Relaxed structures from a DFT study of MoO2Cl2 adsorbed on bare Si(100), with buckled dimers (p(2×2))

They can include metastable forms and reference structures, such as a clean host or a free molecule. Learned potentials proposed many of the starting structures, and made any amorphous part.

A slab (Cl2H16MoO2Si56), relaxed in r2SCAN+rVV10 with the first 32 atoms held:
77
Lattice="10.8715 0 0 0 10.8715 0 0 0 30" pbc="T T F"
H 0.814 0.797 5.007
H 6.227 0.815 5
H 1.92 1.904 5.007
H 7.338 1.927 5
H 3.515 3.532 5.007
H 8.969 3.509 5
H 4.622 4.638 5.007
H 10.08 4.62 5
H 6.25 6.233 5.007
H 0.791 6.251 5
H 7.356 7.339 5.007
H 1.903 7.362 5
H 3.533 8.945 5
H 8.951 8.968 5.007
H 4.644 10.056 5
H 10.057 10.074 5.007
Si 0 0 5.929
Si 5.436 0 5.929
Si 2.718 2.718 5.929
Si 8.154 2.718 5.929
Si 0 5.436 5.929
Si 5.436 5.436 5.929
Si 2.718 8.154 5.929
Si 8.154 8.154 5.929
Si 4.077 1.359 7.287
Si 9.513 1.359 7.287
Si 1.359 4.077 7.287
Si 6.795 4.077 7.287
Si 4.077 6.795 7.287
Si 9.513 6.795 7.287
Si 1.359 9.513 7.287
Si 6.795 9.513 7.287
Si 5.464 2.683 8.638
Si 10.831 2.756 8.635
Si 8.154 5.433 8.645
Si 2.699 5.466 8.647
Si 0.042 8.123 8.647
Si 5.397 8.178 8.639
Si 2.739 10.845 8.644
Si 8.158 0.007 8.653
Si 1.355 1.38 9.887
Si 4.093 4.082 9.9
Si 6.77 6.812 9.932
Si 9.56 9.507 9.943
Si 6.793 1.331 10.07
Si 9.494 4.102 10.073
Si 1.378 6.808 10.108
Si 4.051 9.48 10.091
Si 2.704 2.743 11.188
Si 5.41 5.447 11.262
Si 8.159 8.163 11.255
Si 0.081 10.868 11.261
Si 8.133 2.724 11.448
Si 10.846 5.467 11.472
Si 5.441 10.814 11.453
Si 2.73 8.139 11.575
Si 4.024 1.426 12.601
Si 9.569 1.303 12.674
Si 1.416 4.044 12.682
Si 6.712 4.118 12.743
Si 4.206 6.72 12.829
Si 9.521 6.954 12.781
Si 6.77 9.348 12.789
Si 1.269 9.556 12.853
Si 7.459 6.176 13.533
Si 8.841 10.122 13.504
Si 2.235 0.626 13.859
Si 0.468 2.258 13.856
Si 4.952 3.117 13.922
Si 3.234 4.857 13.954
Si 5.857 7.703 14.238
Si 10.442 8.603 14.226
O 2.994 4.865 15.614
Cl 10.75 2.805 15.77
Cl 2.906 1.128 16.004
Mo 4.021 3.304 16.123
O 5.296 3.21 17.201

A slab (Cl2H16MoO2Si56), relaxed in r2SCAN+rVV10 with the first 32 atoms held:
77
Lattice="10.8715 0 0 0 10.8715 0 0 0 30" pbc="T T F"
H 0.814 0.797 5.007
H 6.227 0.815 5
H 1.92 1.904 5.007
H 7.338 1.927 5
H 3.515 3.532 5.007
H 8.969 3.509 5
H 4.622 4.638 5.007
H 10.08 4.62 5
H 6.25 6.233 5.007
H 0.791 6.251 5
H 7.356 7.339 5.007
H 1.903 7.362 5
H 3.533 8.945 5
H 8.951 8.968 5.007
H 4.644 10.056 5
H 10.057 10.074 5.007
Si 0 0 5.929
Si 5.436 0 5.929
Si 2.718 2.718 5.929
Si 8.154 2.718 5.929
Si 0 5.436 5.929
Si 5.436 5.436 5.929
Si 2.718 8.154 5.929
Si 8.154 8.154 5.929
Si 4.077 1.359 7.287
Si 9.513 1.359 7.287
Si 1.359 4.077 7.287
Si 6.795 4.077 7.287
Si 4.077 6.795 7.287
Si 9.513 6.795 7.287
Si 1.359 9.513 7.287
Si 6.795 9.513 7.287
Si 2.727 0.006 8.648
Si 8.142 0.007 8.648
Si 5.475 2.67 8.642
Si 8.186 5.416 8.633
Si 2.7 5.452 8.641
Si 5.396 8.191 8.633
Si 10.847 2.754 8.651
Si 0.015 8.121 8.651
Si 4.09 4.055 9.894
Si 6.803 6.814 9.873
Si 9.501 9.494 9.948
Si 1.362 1.395 9.951
Si 6.81 1.331 10.095
Si 9.509 4.087 10.095
Si 1.352 6.78 10.081
Si 4.061 9.537 10.07
Si 5.471 5.424 11.15
Si 0.001 0.003 11.255
Si 2.718 2.779 11.291
Si 8.115 8.137 11.275
Si 2.694 8.186 11.444
Si 8.172 2.689 11.486
Si 10.867 5.439 11.512
Si 5.441 10.844 11.501
Si 4.152 6.721 12.555
Si 6.737 4.141 12.683
Si 9.475 6.921 12.74
Si 4.042 1.42 12.765
Si 9.661 1.357 12.785
Si 1.381 3.995 12.809
Si 6.785 9.392 12.84
Si 1.208 9.498 12.777
Si 1.956 0.706 13.505
Si 8.886 10.154 13.519
Si 4.786 3.41 13.789
Si 3.133 5.124 13.939
Si 7.689 5.923 13.879
Si 5.858 7.494 13.971
Si 0.437 2.309 14.207
Si 10.424 8.554 14.193
O 5.218 7.401 15.503
Cl 8.222 5.406 15.823
Cl 5.129 3.672 16.012
Mo 4.131 5.899 16.084
O 2.877 5.94 17.172

A slab (Cl2H16MoO2Si56), relaxed in r2SCAN+rVV10 with the first 32 atoms held:
77
Lattice="10.8715 0 0 0 10.8715 0 0 0 30" pbc="T T F"
H 0.814 0.797 5.007
H 6.227 0.815 5
H 1.92 1.904 5.007
H 7.338 1.927 5
H 3.515 3.532 5.007
H 8.969 3.509 5
H 4.622 4.638 5.007
H 10.08 4.62 5
H 6.25 6.233 5.007
H 0.791 6.251 5
H 7.356 7.339 5.007
H 1.903 7.362 5
H 3.533 8.945 5
H 8.951 8.968 5.007
H 4.644 10.056 5
H 10.057 10.074 5.007
Si 0 0 5.929
Si 5.436 0 5.929
Si 2.718 2.718 5.929
Si 8.154 2.718 5.929
Si 0 5.436 5.929
Si 5.436 5.436 5.929
Si 2.718 8.154 5.929
Si 8.154 8.154 5.929
Si 4.077 1.359 7.287
Si 9.513 1.359 7.287
Si 1.359 4.077 7.287
Si 6.795 4.077 7.287
Si 4.077 6.795 7.287
Si 9.513 6.795 7.287
Si 1.359 9.513 7.287
Si 6.795 9.513 7.287
Si 5.471 2.686 8.638
Si 10.852 2.756 8.647
Si 8.177 5.415 8.637
Si 2.684 5.456 8.645
Si 0.032 8.112 8.648
Si 5.395 8.201 8.63
Si 2.723 0 8.652
Si 8.15 10.862 8.652
Si 4.076 4.068 9.894
Si 6.791 6.824 9.871
Si 9.524 9.467 9.948
Si 1.359 1.393 9.951
Si 6.818 1.345 10.066
Si 9.529 4.099 10.087
Si 1.341 6.771 10.111
Si 4.048 9.521 10.082
Si 5.423 5.472 11.148
Si 2.738 2.753 11.289
Si 8.175 8.072 11.273
Si -0.001 10.87 11.255
Si 8.191 2.703 11.445
Si 5.436 0.002 11.456
Si 2.682 8.165 11.487
Si 10.85 5.437 11.563
Si 6.727 4.165 12.554
Si 4.136 6.734 12.681
Si 6.841 9.428 12.688
Si 4.08 1.439 12.771
Si 9.658 1.368 12.778
Si 1.379 3.959 12.812
Si 1.201 9.508 12.785
Si 9.438 6.863 12.882
Si 1.999 0.695 13.531
Si 8.891 10.166 13.511
Si 3.349 4.814 13.795
Si 5.104 3.199 13.946
Si 5.941 7.637 13.885
Si 7.556 5.846 13.973
Si 0.447 2.279 14.211
Si 10.422 8.578 14.221
O 7.412 5.212 15.506
Cl 5.439 8.238 15.814
Cl 3.679 5.162 16.02
Mo 5.904 4.144 16.099
O 5.938 2.876 17.173

A slab (Cl2H16MoO2Si56), relaxed in r2SCAN+rVV10 with the first 32 atoms held:
77
Lattice="10.8715 0 0 0 10.8715 0 0 0 30" pbc="T T F"
H 0.814 0.797 5.007
H 6.227 0.815 5
H 1.92 1.904 5.007
H 7.338 1.927 5
H 3.515 3.532 5.007
H 8.969 3.509 5
H 4.622 4.638 5.007
H 10.08 4.62 5
H 6.25 6.233 5.007
H 0.791 6.251 5
H 7.356 7.339 5.007
H 1.903 7.362 5
H 3.533 8.945 5
H 8.951 8.968 5.007
H 4.644 10.056 5
H 10.057 10.074 5.007
Si 0 0 5.929
Si 5.436 0 5.929
Si 2.718 2.718 5.929
Si 8.154 2.718 5.929
Si 0 5.436 5.929
Si 5.436 5.436 5.929
Si 2.718 8.154 5.929
Si 8.154 8.154 5.929
Si 4.077 1.359 7.287
Si 9.513 1.359 7.287
Si 1.359 4.077 7.287
Si 6.795 4.077 7.287
Si 4.077 6.795 7.287
Si 9.513 6.795 7.287
Si 1.359 9.513 7.287
Si 6.795 9.513 7.287
Si 8.131 0.019 8.64
Si 5.474 2.677 8.643
Si 10.831 2.752 8.641
Si 2.714 5.438 8.647
Si 8.167 5.433 8.642
Si 0.042 8.114 8.64
Si 5.405 8.196 8.645
Si 2.72 10.863 8.648
Si 1.343 1.389 9.927
Si 4.095 4.046 9.921
Si 6.789 6.82 9.925
Si 9.53 9.51 9.89
Si 6.799 1.341 10.098
Si 9.491 4.091 10.074
Si 1.379 6.772 10.084
Si 4.063 9.533 10.081
Si 10.838 0.007 11.233
Si 5.443 5.439 11.239
Si 8.181 8.184 11.244
Si 2.736 2.701 11.264
Si 5.394 0.024 11.505
Si 8.137 2.74 11.482
Si 0.028 5.393 11.471
Si 2.737 8.14 11.473
Si 9.652 1.426 12.746
Si 9.479 6.822 12.713
Si 6.751 9.386 12.734
Si 1.311 9.602 12.67
Si 4.027 1.486 12.802
Si 1.357 3.912 12.775
Si 6.625 4.049 12.773
Si 4.21 6.777 12.755
Si 3.411 4.717 13.497
Si 7.407 6.106 13.47
Si 8.69 10.354 13.505
Si 10.352 8.689 13.838
Si 2.136 0.58 13.896
Si 0.43 2.28 14.229
Si 4.981 3.144 14.228
Si 5.875 7.706 14.178
O 2.449 10.776 15.436
O 10.746 8.463 15.456
Mo 1.37 9.414 16.029
Cl 2.835 7.698 16.068
Cl 0.641 10.215 17.99

A slab (Cl2H16MoO2Si56), relaxed in r2SCAN+rVV10 with the first 32 atoms held:
77
Lattice="10.8715 0 0 0 10.8715 0 0 0 30" pbc="T T F"
H 0.814 0.797 5.007
H 6.227 0.815 5
H 1.92 1.904 5.007
H 7.338 1.927 5
H 3.515 3.532 5.007
H 8.969 3.509 5
H 4.622 4.638 5.007
H 10.08 4.62 5
H 6.25 6.233 5.007
H 0.791 6.251 5
H 7.356 7.339 5.007
H 1.903 7.362 5
H 3.533 8.945 5
H 8.951 8.968 5.007
H 4.644 10.056 5
H 10.057 10.074 5.007
Si 0 0 5.929
Si 5.436 0 5.929
Si 2.718 2.718 5.929
Si 8.154 2.718 5.929
Si 0 5.436 5.929
Si 5.436 5.436 5.929
Si 2.718 8.154 5.929
Si 8.154 8.154 5.929
Si 4.077 1.359 7.287
Si 9.513 1.359 7.287
Si 1.359 4.077 7.287
Si 6.795 4.077 7.287
Si 4.077 6.795 7.287
Si 9.513 6.795 7.287
Si 1.359 9.513 7.287
Si 6.795 9.513 7.287
Si 2.72 0.006 8.642
Si 8.129 0.015 8.64
Si 5.48 2.684 8.649
Si 10.827 2.766 8.643
Si 2.718 5.435 8.649
Si 8.185 5.411 8.641
Si 0.024 8.113 8.644
Si 5.4 8.194 8.639
Si 1.339 1.403 9.915
Si 4.095 4.039 9.941
Si 6.792 6.795 9.883
Si 9.506 9.502 9.91
Si 6.834 1.366 10.097
Si 9.499 4.085 10.118
Si 1.347 6.744 10.07
Si 4.071 9.553 10.068
Si 10.829 0.03 11.207
Si 5.484 5.434 11.226
Si 8.14 8.124 11.237
Si 2.707 2.722 11.276
Si 2.673 8.175 11.391
Si 5.418 0.066 11.475
Si 0.029 5.378 11.538
Si 8.184 2.704 11.553
Si 4.12 6.768 12.582
Si 1.188 9.535 12.609
Si 6.853 9.5 12.697
Si 9.748 1.402 12.845
Si 4.029 1.497 12.765
Si 1.403 3.893 12.841
Si 6.634 4.028 12.821
Si 9.518 6.898 12.754
Si 8.944 10.202 13.499
Si 7.545 5.999 13.606
Si 2.244 0.368 13.817
Si 3.3 4.937 13.783
Si 5.854 7.714 13.84
Si 10.503 8.576 14.125
Si 4.929 3.176 14.235
Si 0.584 2.173 14.349
O 2.944 10.145 14.989
O 5.227 8.113 15.374
Mo 3.438 8.517 15.61
Cl 2.768 6.092 15.675
Cl 2.534 8.573 17.685

A slab (Cl2H16MoO2Si56), relaxed in r2SCAN+rVV10 with the first 32 atoms held:
77
Lattice="10.8715 0 0 0 10.8715 0 0 0 30" pbc="T T F"
H 0.814 0.797 5.007
H 6.227 0.815 5
H 1.92 1.904 5.007
H 7.338 1.927 5
H 3.515 3.532 5.007
H 8.969 3.509 5
H 4.622 4.638 5.007
H 10.08 4.62 5
H 6.25 6.233 5.007
H 0.791 6.251 5
H 7.356 7.339 5.007
H 1.903 7.362 5
H 3.533 8.945 5
H 8.951 8.968 5.007
H 4.644 10.056 5
H 10.057 10.074 5.007
Si 0 0 5.929
Si 5.436 0 5.929
Si 2.718 2.718 5.929
Si 8.154 2.718 5.929
Si 0 5.436 5.929
Si 5.436 5.436 5.929
Si 2.718 8.154 5.929
Si 8.154 8.154 5.929
Si 4.077 1.359 7.287
Si 9.513 1.359 7.287
Si 1.359 4.077 7.287
Si 6.795 4.077 7.287
Si 4.077 6.795 7.287
Si 9.513 6.795 7.287
Si 1.359 9.513 7.287
Si 6.795 9.513 7.287
Si 8.121 0.022 8.644
Si 5.479 2.678 8.644
Si 10.827 2.762 8.627
Si 2.7 5.451 8.644
Si 0.006 8.124 8.646
Si 5.442 8.174 8.642
Si 2.738 10.851 8.643
Si 8.181 5.421 8.661
Si 1.35 1.4 9.877
Si 4.11 4.075 9.902
Si 9.484 9.506 9.924
Si 6.837 6.829 9.964
Si 6.812 1.353 10.112
Si 9.489 4.06 10.105
Si 1.311 6.751 10.072
Si 4.122 9.524 10.054
Si 10.815 0.061 11.169
Si 2.724 2.731 11.19
Si 5.475 5.439 11.238
Si 2.731 8.13 11.345
Si 8.179 8.195 11.384
Si 5.45 0.008 11.511
Si 10.849 5.369 11.527
Si 8.152 2.71 11.551
Si 1.344 9.638 12.466
Si 4.09 6.7 12.625
Si 4.053 1.52 12.672
Si 1.368 3.857 12.73
Si 9.632 1.302 12.822
Si 6.635 4.073 12.83
Si 9.475 6.823 12.866
Si 6.752 9.415 12.906
Si 2.185 0.567 13.713
Si 3.272 4.782 13.748
Si 7.301 6.138 13.691
Si 8.88 10.134 13.696
Si 10.86 8.468 13.919
Si 0.485 2.212 14.217
Si 4.95 3.111 14.183
Si 5.486 7.792 14.191
O 1.129 8.063 15.022
Mo 3.12 8.012 15.501
Cl 2.931 10.566 15.572
Cl 2.726 5.562 15.727
O 3.695 8.143 17.041

A slab (Cl2H16MoO2Si56), relaxed in r2SCAN+rVV10 with the first 32 atoms held:
77
Lattice="10.8715 0 0 0 10.8715 0 0 0 30" pbc="T T F"
H 0.814 0.797 5.007
H 6.227 0.815 5
H 1.92 1.904 5.007
H 7.338 1.927 5
H 3.515 3.532 5.007
H 8.969 3.509 5
H 4.622 4.638 5.007
H 10.08 4.62 5
H 6.25 6.233 5.007
H 0.791 6.251 5
H 7.356 7.339 5.007
H 1.903 7.362 5
H 3.533 8.945 5
H 8.951 8.968 5.007
H 4.644 10.056 5
H 10.057 10.074 5.007
Si 0 0 5.929
Si 5.436 0 5.929
Si 2.718 2.718 5.929
Si 8.154 2.718 5.929
Si 0 5.436 5.929
Si 5.436 5.436 5.929
Si 2.718 8.154 5.929
Si 8.154 8.154 5.929
Si 4.077 1.359 7.287
Si 9.513 1.359 7.287
Si 1.359 4.077 7.287
Si 6.795 4.077 7.287
Si 4.077 6.795 7.287
Si 9.513 6.795 7.287
Si 1.359 9.513 7.287
Si 6.795 9.513 7.287
Si 8.128 0.022 8.644
Si 5.46 2.679 8.639
Si 10.837 2.746 8.638
Si 2.715 5.436 8.645
Si 0.038 8.113 8.636
Si 5.406 8.196 8.647
Si 2.748 10.852 8.647
Si 8.161 5.44 8.653
Si 1.365 1.375 9.9
Si 4.095 4.053 9.932
Si 6.79 6.843 9.943
Si 9.534 9.51 9.887
Si 6.762 1.333 10.091
Si 9.485 4.075 10.07
Si 1.384 6.776 10.073
Si 4.091 9.531 10.108
Si 0.027 10.859 11.189
Si 2.73 2.692 11.261
Si 5.446 5.442 11.255
Si 8.15 8.235 11.26
Si 0.006 5.414 11.448
Si 8.097 2.723 11.454
Si 2.75 8.128 11.472
Si 5.422 0.012 11.575
Si 9.58 1.307 12.602
Si 1.401 3.993 12.743
Si 9.457 6.851 12.672
Si 1.329 9.57 12.682
Si 4.003 1.489 12.829
Si 6.632 4.053 12.789
Si 4.237 6.803 12.78
Si 6.838 9.423 12.853
Si 3.459 4.742 13.533
Si 7.404 6.123 13.505
Si 0.4 2.232 13.923
Si 10.413 8.62 13.854
Si 8.78 10.387 13.859
Si 2.144 0.514 13.956
Si 4.986 3.14 14.237
Si 5.884 7.725 14.226
O 2.156 0.274 15.615
Cl 0.09 8.03 15.768
Cl 9.292 0.187 16.006
Mo 0.595 1.302 16.123
O 0.501 2.578 17.2

A slab (Cl2H16MoO2Si56), relaxed in r2SCAN+rVV10 with the first 32 atoms held:
77
Lattice="10.8715 0 0 0 10.8715 0 0 0 30" pbc="T T F"
H 0.814 0.797 5.007
H 6.227 0.815 5
H 1.92 1.904 5.007
H 7.338 1.927 5
H 3.515 3.532 5.007
H 8.969 3.509 5
H 4.622 4.638 5.007
H 10.08 4.62 5
H 6.25 6.233 5.007
H 0.791 6.251 5
H 7.356 7.339 5.007
H 1.903 7.362 5
H 3.533 8.945 5
H 8.951 8.968 5.007
H 4.644 10.056 5
H 10.057 10.074 5.007
Si 0 0 5.929
Si 5.436 0 5.929
Si 2.718 2.718 5.929
Si 8.154 2.718 5.929
Si 0 5.436 5.929
Si 5.436 5.436 5.929
Si 2.718 8.154 5.929
Si 8.154 8.154 5.929
Si 4.077 1.359 7.287
Si 9.513 1.359 7.287
Si 1.359 4.077 7.287
Si 6.795 4.077 7.287
Si 4.077 6.795 7.287
Si 9.513 6.795 7.287
Si 1.359 9.513 7.287
Si 6.795 9.513 7.287
Si 2.719 0.006 8.646
Si 5.468 2.692 8.633
Si 10.855 2.754 8.645
Si 8.191 5.412 8.644
Si 2.675 5.46 8.646
Si 5.398 8.197 8.626
Si 0.025 8.114 8.65
Si 8.154 10.856 8.659
Si 4.065 4.067 9.887
Si 6.803 6.826 9.866
Si 1.355 1.392 9.95
Si 9.523 9.457 9.969
Si 6.821 1.357 10.056
Si 9.561 4.104 10.102
Si 1.321 6.768 10.116
Si 4.048 9.528 10.061
Si 5.417 5.476 11.121
Si -0.001 0.001 11.272
Si 2.727 2.757 11.284
Si 8.171 8.054 11.298
Si 5.431 0.014 11.426
Si 8.211 2.701 11.435
Si 2.661 8.187 11.452
Si 10.868 5.434 11.622
Si 6.726 4.158 12.519
Si 4.139 6.776 12.609
Si 4.014 1.382 12.743
Si 6.854 9.474 12.664
Si 9.678 1.389 12.801
Si 1.179 9.475 12.804
Si 1.439 3.941 12.87
Si 9.379 6.815 12.947
Si 1.954 0.656 13.536
Si 8.9 10.189 13.515
Si 5.049 3.217 13.816
Si 5.891 7.72 13.836
Si 3.316 5.012 13.918
Si 7.378 5.85 14.005
Si 10.385 8.56 14.231
Si 0.455 2.282 14.279
O 6.839 5.284 15.504
O 3.507 5.389 15.568
Cl 5.29 8.297 15.743
Mo 5.119 4.447 15.77
Cl 5.337 2.737 17.235

A slab (Cl2H16MoO2Si56), relaxed in r2SCAN+rVV10 with the first 32 atoms held:
77
Lattice="10.8715 0 0 0 10.8715 0 0 0 30" pbc="T T F"
H 0.814 0.797 5.007
H 6.227 0.815 5
H 1.92 1.904 5.007
H 7.338 1.927 5
H 3.515 3.532 5.007
H 8.969 3.509 5
H 4.622 4.638 5.007
H 10.08 4.62 5
H 6.25 6.233 5.007
H 0.791 6.251 5
H 7.356 7.339 5.007
H 1.903 7.362 5
H 3.533 8.945 5
H 8.951 8.968 5.007
H 4.644 10.056 5
H 10.057 10.074 5.007
Si 0 0 5.929
Si 5.436 0 5.929
Si 2.718 2.718 5.929
Si 8.154 2.718 5.929
Si 0 5.436 5.929
Si 5.436 5.436 5.929
Si 2.718 8.154 5.929
Si 8.154 8.154 5.929
Si 4.077 1.359 7.287
Si 9.513 1.359 7.287
Si 1.359 4.077 7.287
Si 6.795 4.077 7.287
Si 4.077 6.795 7.287
Si 9.513 6.795 7.287
Si 1.359 9.513 7.287
Si 6.795 9.513 7.287
Si 8.134 0.018 8.644
Si 5.475 2.676 8.642
Si 10.829 2.753 8.644
Si 2.715 5.437 8.647
Si 8.169 5.432 8.638
Si 0.045 8.112 8.64
Si 5.405 8.197 8.643
Si 2.715 10.864 8.649
Si 1.334 1.385 9.934
Si 4.093 4.042 9.921
Si 6.795 6.82 9.915
Si 9.538 9.508 9.893
Si 6.8 1.343 10.099
Si 9.492 4.098 10.077
Si 1.381 6.772 10.086
Si 4.058 9.532 10.076
Si 5.447 5.44 11.225
Si 8.182 8.179 11.239
Si 10.835 0.002 11.254
Si 2.73 2.701 11.268
Si 5.386 0.026 11.497
Si 8.135 2.748 11.483
Si 0.027 5.401 11.479
Si 2.74 8.139 11.475
Si 4.225 6.776 12.739
Si 9.489 6.838 12.73
Si 6.743 9.385 12.713
Si 1.317 9.591 12.688
Si 4.013 1.477 12.801
Si 9.653 1.45 12.759
Si 1.356 3.917 12.777
Si 6.62 4.057 12.769
Si 3.409 4.728 13.5
Si 7.41 6.118 13.479
Si 8.685 10.365 13.459
Si 2.142 0.565 13.939
Si 10.335 8.713 13.873
Si 0.44 2.287 14.239
Si 4.972 3.146 14.216
Si 5.875 7.717 14.175
O 10.673 8.631 15.492
O 2.468 10.763 15.462
Cl 2.691 7.284 15.845
Mo 1.539 9.242 15.988
Cl 1.254 9.428 18.213

A slab (Cl2H16MoO2Si56, net moment 2 μB), relaxed in r2SCAN+rVV10 with the first 32 atoms held:
77
Lattice="10.8715 0 0 0 10.8715 0 0 0 30" pbc="T T F"
H 0.814 0.797 5.007
H 6.227 0.815 5
H 1.92 1.904 5.007
H 7.338 1.927 5
H 3.515 3.532 5.007
H 8.969 3.509 5
H 4.622 4.638 5.007
H 10.08 4.62 5
H 6.25 6.233 5.007
H 0.791 6.251 5
H 7.356 7.339 5.007
H 1.903 7.362 5
H 3.533 8.945 5
H 8.951 8.968 5.007
H 4.644 10.056 5
H 10.057 10.074 5.007
Si 0 0 5.929
Si 5.436 0 5.929
Si 2.718 2.718 5.929
Si 8.154 2.718 5.929
Si 0 5.436 5.929
Si 5.436 5.436 5.929
Si 2.718 8.154 5.929
Si 8.154 8.154 5.929
Si 4.077 1.359 7.287
Si 9.513 1.359 7.287
Si 1.359 4.077 7.287
Si 6.795 4.077 7.287
Si 4.077 6.795 7.287
Si 9.513 6.795 7.287
Si 1.359 9.513 7.287
Si 6.795 9.513 7.287
Si 2.723 0.005 8.643
Si 8.133 0.018 8.643
Si 5.474 2.685 8.648
Si 10.835 2.764 8.646
Si 2.703 5.441 8.647
Si 8.185 5.408 8.637
Si 0.023 8.117 8.646
Si 5.405 8.186 8.64
Si 1.343 1.396 9.924
Si 4.077 4.045 9.925
Si 6.803 6.793 9.888
Si 9.504 9.501 9.915
Si 6.835 1.373 10.099
Si 9.504 4.087 10.112
Si 1.337 6.747 10.083
Si 4.074 9.547 10.063
Si 10.838 0.023 11.214
Si 5.479 5.404 11.194
Si 8.167 8.109 11.239
Si 2.707 2.732 11.286
Si 2.679 8.178 11.399
Si 5.451 0.031 11.469
Si 8.198 2.705 11.55
Si 10.865 5.401 11.553
Si 4.163 6.769 12.555
Si 1.194 9.537 12.63
Si 4.009 1.418 12.745
Si 6.867 9.452 12.699
Si 9.745 1.386 12.846
Si 1.35 3.883 12.832
Si 6.737 4.157 12.771
Si 9.474 6.907 12.787
Si 8.951 10.176 13.494
Si 3.208 5.006 13.732
Si 2.214 0.376 13.862
Si 4.884 3.278 13.915
Si 7.617 6.001 13.928
Si 5.879 7.677 13.893
Si 10.505 8.567 14.139
Si 0.555 2.178 14.363
O 2.874 10.238 15.11
O 5.183 8.233 15.321
Cl 2.673 6.144 15.618
Mo 3.373 8.587 15.717
Cl 2.967 8.41 17.928

A slab (Cl2H16MoO2Si56, net moment 2 μB), relaxed in r2SCAN+rVV10 with the first 32 atoms held:
77
Lattice="10.8715 0 0 0 10.8715 0 0 0 30" pbc="T T F"
H 0.814 0.797 5.007
H 6.227 0.815 5
H 1.92 1.904 5.007
H 7.338 1.927 5
H 3.515 3.532 5.007
H 8.969 3.509 5
H 4.622 4.638 5.007
H 10.08 4.62 5
H 6.25 6.233 5.007
H 0.791 6.251 5
H 7.356 7.339 5.007
H 1.903 7.362 5
H 3.533 8.945 5
H 8.951 8.968 5.007
H 4.644 10.056 5
H 10.057 10.074 5.007
Si 0 0 5.929
Si 5.436 0 5.929
Si 2.718 2.718 5.929
Si 8.154 2.718 5.929
Si 0 5.436 5.929
Si 5.436 5.436 5.929
Si 2.718 8.154 5.929
Si 8.154 8.154 5.929
Si 4.077 1.359 7.287
Si 9.513 1.359 7.287
Si 1.359 4.077 7.287
Si 6.795 4.077 7.287
Si 4.077 6.795 7.287
Si 9.513 6.795 7.287
Si 1.359 9.513 7.287
Si 6.795 9.513 7.287
Si 2.72 0.005 8.649
Si 5.468 2.689 8.634
Si 10.854 2.756 8.644
Si 8.187 5.413 8.641
Si 2.678 5.458 8.648
Si 0.027 8.111 8.65
Si 5.397 8.199 8.628
Si 8.152 10.858 8.655
Si 4.065 4.062 9.892
Si 6.796 6.821 9.867
Si 1.354 1.395 9.951
Si 9.519 9.457 9.96
Si 6.821 1.353 10.059
Si 9.555 4.105 10.095
Si 1.326 6.769 10.118
Si 4.046 9.523 10.067
Si 5.418 5.469 11.129
Si 2.719 2.762 11.294
Si 8.166 8.059 11.291
Si 10.868 10.869 11.259
Si 5.434 0.007 11.435
Si 8.215 2.699 11.432
Si 2.672 8.175 11.466
Si 10.866 5.43 11.612
Si 6.752 4.166 12.52
Si 4.125 6.741 12.634
Si 4.045 1.406 12.746
Si 6.844 9.458 12.678
Si 9.673 1.378 12.788
Si 1.192 9.496 12.79
Si 1.438 3.972 12.875
Si 9.413 6.846 12.926
Si 1.974 0.684 13.542
Si 8.895 10.18 13.512
Si 5.078 3.208 13.813
Si 5.891 7.685 13.838
Si 3.392 4.902 13.912
Si 7.449 5.87 13.973
Si 0.45 2.287 14.239
Si 10.407 8.581 14.23
O 7.049 5.28 15.498
O 3.699 5.199 15.556
Cl 5.331 8.22 15.773
Mo 5.395 4.406 15.933
Cl 5.432 2.766 17.476
